Relaxed structures: Sn(100) on YAlO3(010) (orthorhombic perovskite structure)

The metal film is strained to fit the substrate, and the learned potential PET-MAD placed it. DFT then relaxed the substrate's upper half and the film's two nearest planes, with the rest of the film rigid.

The substrate's slab alone (32 Al, 96 O and 32 Y atoms), relaxed in r2SCAN+rVV10:
160
Lattice="0 10.6209 0 -10.337 -5.3105 0 0 0 37.1989" pbc="T T F"
O -7.726 0.68 5.5
O -2.558 0.68 5.5
O -7.726 5.991 5.5
O -2.558 5.991 5.5
Al -7.476 -3.01 5.73
Al -7.476 2.301 5.73
Al -2.308 2.301 5.73
Al -2.308 7.611 5.73
O -6.074 -2.1 5.828
O -6.074 3.211 5.828
O -0.906 3.211 5.828
O -0.906 8.521 5.828
O -8.218 -2.514 7.29
O -8.218 2.796 7.29
O -3.049 2.796 7.29
O -3.049 8.107 7.29
Y -7.723 -0.29 7.372
Y -2.554 -0.29 7.372
Y -7.723 5.021 7.372
Y -2.554 5.021 7.372
O -9.908 0.174 7.537
O -4.74 0.174 7.537
O -9.908 5.485 7.537
O -4.74 5.485 7.537
Y -10.327 -2.926 7.584
Y -10.327 2.385 7.584
Y -5.159 2.385 7.584
Y -5.159 7.695 7.584
O -6.272 -1.572 9.005
O -6.75 1.106 8.958
O -1.581 1.106 8.958
O -6.272 3.738 9.005
O -1.103 3.738 9.005
O -6.75 6.417 8.958
O -1.581 6.417 8.958
O -1.103 9.049 9.005
Al -5.183 -0.009 9.292
Al -5.183 5.301 9.292
Al -0.015 5.301 9.292
Al -0.015 10.612 9.292
Al -7.742 -2.65 9.37
Al -7.742 2.661 9.37
Al -2.574 2.661 9.37
Al -2.574 7.971 9.37
O -8.843 -1.145 9.636
O -3.675 -1.145 9.636
O -8.843 4.165 9.636
O -3.675 4.165 9.636
O -9.265 -3.738 9.689
O -9.265 1.573 9.689
O -4.096 1.573 9.689
O -4.096 6.883 9.689
Y -7.829 0.27 11.145
Y -2.66 0.27 11.145
Y -7.829 5.581 11.145
Y -2.66 5.581 11.145
O -7.311 -2.773 11.182
Y -10.275 -2.375 11.189
Y -5.107 -2.375 11.189
O -5.605 -0.106 11.152
O -0.437 -0.106 11.152
O -7.311 2.537 11.182
O -2.142 2.537 11.182
Y -10.275 2.935 11.189
Y -5.107 2.936 11.189
O -5.605 5.204 11.152
O -0.437 5.204 11.152
O -2.142 7.848 11.182
O -9.27 -3.753 12.687
O -8.82 -1.098 12.687
O -3.651 -1.098 12.687
O -9.27 1.557 12.687
O -4.102 1.557 12.687
O -8.82 4.212 12.687
O -3.651 4.212 12.687
O -4.102 6.868 12.687
Al -7.753 -2.655 13.011
Al -5.168 0 13.011
Al 0 0 13.011
Al -7.753 2.655 13.011
Al -2.584 2.655 13.011
Al -5.168 5.311 13.011
Al 0 5.311 13.011
Al -2.584 7.966 13.011
O -6.234 -1.555 13.349
O -6.708 1.098 13.332
O -1.504 1.109 13.331
O -6.251 3.77 13.344
O -1.497 6.403 13.336
O -1.064 9.064 13.337
O -1.058 3.751 13.355
O -6.677 6.409 13.355
O -4.709 0.14 14.738
Y -2.491 -0.297 14.78
O -4.669 5.435 14.823
O -2.986 7.985 14.838
O -8.153 -2.547 14.886
Y -7.761 -0.284 14.858
O -9.94 0.126 14.913
Y -5.288 2.413 14.86
Y -0.06 2.373 14.883
O -8.203 2.771 14.934
O -3.079 2.813 14.876
Y -7.671 5.046 14.914
Y -2.447 5.048 14.902
O -9.877 5.398 14.857
Y -5.248 7.702 14.878
Y -0.044 7.691 14.885
O -6.682 1.058 16.283
O -1.53 1.1 16.289
O -6.575 6.446 16.347
O -1.081 9.103 16.317
Al -5.148 0.018 16.43
O -1.119 3.735 16.372
O -6.254 3.835 16.371
O -6.269 -1.448 16.524
O -1.478 6.42 16.527
Al -5.106 5.272 16.571
O -3.774 -1.139 16.735
Al -2.734 2.675 16.733
Al -10.291 5.266 16.67
Al -2.596 7.958 16.66
Al -7.753 -2.703 16.812
Al -10.32 -0.054 16.826
Al -7.677 2.666 16.9
O -9.258 -3.805 17.012
O -4.231 1.491 16.993
O -8.833 -1.137 17.074
O -4.117 6.811 17.108
O -8.807 4.185 17.243
O -3.717 4.252 17.168
O -9.259 1.471 17.334
Y -2.664 0.067 18.18
Y -0.252 2.66 18.428
O -2.332 8.235 18.441
Y -5.106 -2.397 18.547
O -0.523 0.01 18.451
Y -7.496 0.156 18.499
O -6.996 2.259 18.54
O -2.392 2.299 18.507
O -7.258 -2.835 18.589
O -0.562 4.826 18.675
Y -0.063 8.321 18.722
Y -2.555 5.971 18.829
Y -4.895 2.938 19.005
Y -8.2 5.679 19.027
O -4.737 -0.337 19.321
O -6.279 4.891 19.645
Al -10.154 0.224 20.097
O -3.625 4.549 20.095
O -9.86 -3.64 20.194
O -0.85 6.847 20.217
O -4.418 7.127 20.223
O -8.547 -0.118 20.276
Al -0.47 0.216 20.317
O -9.584 4.278 20.315
Al -4.94 5.55 20.445
O -2.235 0.104 20.575
Al -3.932 0.476 20.675
O -4.679 1.936 20.884

The strained film alone (48 Sn atoms), relaxed in r2SCAN+rVV10:
48
Lattice="0 10.6209 0 -10.337 -5.3105 0 0 0 37.1989" pbc="T T F"
Sn -7.45 -3.59 22.711
Sn -5.704 -0.948 22.672
Sn -8.828 -0.56 22.662
Sn -1.916 -0.567 22.674
Sn -3.986 1.731 22.705
Sn -7.093 2.08 22.707
Sn -0.213 2.084 22.711
Sn -9.132 4.386 22.684
Sn -2.263 4.374 22.689
Sn -5.387 4.746 22.681
Sn -0.544 7.046 22.697
Sn -3.644 7.387 22.712
Sn -5.717 -0.954 25.632
Sn -8.816 -0.545 25.626
Sn -1.92 -0.549 25.646
Sn -9.155 4.357 25.639
Sn -2.266 4.359 25.64
Sn -5.366 4.764 25.64
Sn -7.434 -3.604 25.663
Sn -3.992 1.704 25.66
Sn -7.085 2.101 25.662
Sn -0.191 2.109 25.663
Sn -0.545 7.019 25.663
Sn -3.643 7.417 25.656
Sn -7.047 -3.072 28.633
Sn -9.201 -1.081 28.633
Sn -2.31 -1.081 28.633
Sn -5.325 -0.417 28.633
Sn -7.478 1.575 28.633
Sn -0.587 1.575 28.633
Sn -3.602 2.238 28.633
Sn -5.755 4.23 28.633
Sn -8.77 4.894 28.633
Sn -1.879 4.894 28.633
Sn -4.032 6.885 28.633
Sn -0.156 7.549 28.633
Sn -7.478 -3.736 31.567
Sn -5.755 -1.081 31.567
Sn -8.77 -0.417 31.567
Sn -1.879 -0.417 31.567
Sn -4.032 1.575 31.567
Sn -7.048 2.239 31.567
Sn -0.156 2.238 31.567
Sn -9.201 4.23 31.567
Sn -2.31 4.23 31.567
Sn -5.325 4.894 31.567
Sn -0.587 6.885 31.567
Sn -3.602 7.549 31.567

The substrate's slab alone (32 Al, 96 O and 32 Y atoms), relaxed in r2SCAN+rVV10:
160
Lattice="0 10.6209 0 -10.337 -5.3105 0 0 0 37.1989" pbc="T T F"
O -7.726 0.68 5.5
O -2.558 0.68 5.5
O -7.726 5.991 5.5
O -2.558 5.991 5.5
Al -7.476 -3.01 5.73
Al -7.476 2.301 5.73
Al -2.308 2.301 5.73
Al -2.308 7.611 5.73
O -6.074 -2.1 5.828
O -6.074 3.211 5.828
O -0.906 3.211 5.828
O -0.906 8.521 5.828
O -8.218 -2.514 7.29
O -8.218 2.796 7.29
O -3.049 2.796 7.29
O -3.049 8.107 7.29
Y -7.723 -0.29 7.372
Y -2.554 -0.29 7.372
Y -7.723 5.021 7.372
Y -2.554 5.021 7.372
O -9.908 0.174 7.537
O -4.74 0.174 7.537
O -9.908 5.485 7.537
O -4.74 5.485 7.537
Y -10.327 -2.926 7.584
Y -10.327 2.385 7.584
Y -5.159 2.385 7.584
Y -5.159 7.695 7.584
O -6.272 -1.572 9.005
O -6.75 1.106 8.958
O -1.581 1.106 8.958
O -6.272 3.738 9.005
O -1.103 3.738 9.005
O -6.75 6.417 8.958
O -1.581 6.417 8.958
O -1.103 9.049 9.005
Al -5.183 -0.009 9.292
Al -5.183 5.301 9.292
Al -0.015 5.301 9.292
Al -0.015 10.612 9.292
Al -7.742 -2.65 9.37
Al -7.742 2.661 9.37
Al -2.574 2.661 9.37
Al -2.574 7.971 9.37
O -8.843 -1.145 9.636
O -3.675 -1.145 9.636
O -8.843 4.165 9.636
O -3.675 4.165 9.636
O -9.265 -3.738 9.689
O -9.265 1.573 9.689
O -4.096 1.573 9.689
O -4.096 6.883 9.689
Y -7.829 0.27 11.145
Y -2.66 0.27 11.145
Y -7.829 5.581 11.145
Y -2.66 5.581 11.145
O -7.311 -2.773 11.182
Y -10.275 -2.375 11.189
Y -5.107 -2.375 11.189
O -5.605 -0.106 11.152
O -0.437 -0.106 11.152
O -7.311 2.537 11.182
O -2.142 2.537 11.182
Y -10.275 2.935 11.189
Y -5.107 2.936 11.189
O -5.605 5.204 11.152
O -0.437 5.204 11.152
O -2.142 7.848 11.182
O -9.27 -3.753 12.687
O -8.82 -1.098 12.687
O -3.651 -1.098 12.687
O -9.27 1.557 12.687
O -4.102 1.557 12.687
O -8.82 4.212 12.687
O -3.651 4.212 12.687
O -4.102 6.868 12.687
Al -7.753 -2.655 13.011
Al -5.168 0 13.011
Al 0 0 13.011
Al -7.753 2.655 13.011
Al -2.584 2.655 13.011
Al -5.168 5.311 13.011
Al 0 5.311 13.011
Al -2.584 7.966 13.011
O -6.236 -1.557 13.334
O -6.686 1.098 13.334
O -1.517 1.098 13.334
O -6.236 3.753 13.334
O -1.067 3.753 13.334
O -6.686 6.409 13.334
O -1.517 6.409 13.334
O -1.067 9.064 13.334
Y -7.691 -0.282 14.831
Y -2.523 -0.282 14.831
O -9.895 0.116 14.837
O -4.726 0.116 14.837
Y -7.691 5.028 14.831
Y -2.523 5.028 14.831
O -9.895 5.427 14.837
O -4.726 5.427 14.837
O -8.19 -2.551 14.868
Y -5.244 2.383 14.875
Y -0.076 2.383 14.875
O -8.19 2.76 14.868
O -3.021 2.76 14.868
Y -5.244 7.694 14.875
Y -0.076 7.694 14.875
O -3.021 8.07 14.868
O -6.681 1.08 16.329
O -1.513 1.08 16.329
O -6.681 6.39 16.329
O -1.513 6.39 16.329
O -6.259 -1.513 16.382
O -6.259 3.798 16.382
O -1.091 3.798 16.382
O -1.091 9.108 16.382
Al -10.327 -0.008 16.648
Al -5.159 -0.008 16.648
Al -10.327 5.302 16.648
Al -5.159 5.302 16.648
Al -7.767 -2.649 16.726
Al -7.767 2.661 16.726
Al -2.598 2.661 16.726
Al -2.598 7.972 16.726
O -8.857 -1.086 17.013
O -3.688 -1.086 17.013
O -8.857 4.224 17.013
O -3.688 4.224 17.013
O -9.334 -3.765 17.061
O -9.334 1.546 17.061
O -4.165 1.546 17.061
O -4.165 6.856 17.061
Y -7.744 0.266 18.434
Y -2.576 0.266 18.434
Y -7.744 5.576 18.434
Y -2.576 5.576 18.434
O -7.323 -2.834 18.48
O -7.323 2.477 18.48
O -2.155 2.477 18.48
O -2.155 7.787 18.48
Y -10.304 -2.37 18.648
Y -5.136 -2.37 18.648
Y -10.304 2.94 18.648
Y -5.136 2.94 18.648
O -5.635 -0.145 18.727
O -0.466 -0.145 18.727
O -5.635 5.165 18.727
O -0.466 5.165 18.727
O -8.662 -0.568 20.184
O -3.494 -0.568 20.184
O -8.662 4.742 20.184
O -3.494 4.742 20.184
Al -10.061 -4.964 20.286
Al -10.061 0.347 20.286
Al -4.892 0.347 20.286
Al -4.892 5.657 20.286
O -10.306 -3.344 20.517
O -10.306 1.967 20.517
O -5.138 1.967 20.517
O -5.138 7.277 20.517

The strained film alone (48 Sn atoms), relaxed in r2SCAN+rVV10:
48
Lattice="0 10.6209 0 -10.337 -5.3105 0 0 0 37.1989" pbc="T T F"
Sn -9.449 -1.499 22.665
Sn -5.753 -1.263 22.667
Sn -7.726 1.156 22.665
Sn -0.835 1.156 22.665
Sn -4.031 1.392 22.667
Sn -6.003 3.811 22.665
Sn -9.199 4.048 22.667
Sn -2.308 4.048 22.667
Sn -4.281 6.466 22.665
Sn -7.476 6.703 22.667
Sn -0.585 6.703 22.667
Sn -2.558 9.122 22.665
Sn -6.016 -1.534 25.602
Sn -9.178 -1.234 25.6
Sn -4.293 1.121 25.602
Sn -7.455 1.422 25.6
Sn -0.564 1.422 25.6
Sn -9.462 3.777 25.602
Sn -2.57 3.777 25.602
Sn -5.733 4.077 25.6
Sn -7.739 6.432 25.602
Sn -0.848 6.432 25.602
Sn -4.01 6.732 25.6
Sn -2.287 9.387 25.6
Sn -7.384 -3.708 28.594
Sn -9.538 -1.717 28.594
Sn -5.661 -1.053 28.594
Sn -7.815 0.939 28.594
Sn -0.924 0.939 28.594
Sn -3.939 1.602 28.594
Sn -6.092 3.594 28.594
Sn -9.107 4.258 28.594
Sn -2.216 4.258 28.594
Sn -4.369 6.249 28.594
Sn -0.493 6.913 28.594
Sn -2.646 8.904 28.594
Sn -6.092 -1.717 31.527
Sn -9.107 -1.053 31.527
Sn -2.216 -1.053 31.527
Sn -4.369 0.939 31.527
Sn -7.384 1.602 31.527
Sn -0.493 1.602 31.527
Sn -9.538 3.594 31.527
Sn -2.646 3.594 31.527
Sn -5.662 4.258 31.527
Sn -7.815 6.249 31.527
Sn -0.924 6.249 31.527
Sn -3.939 6.913 31.527
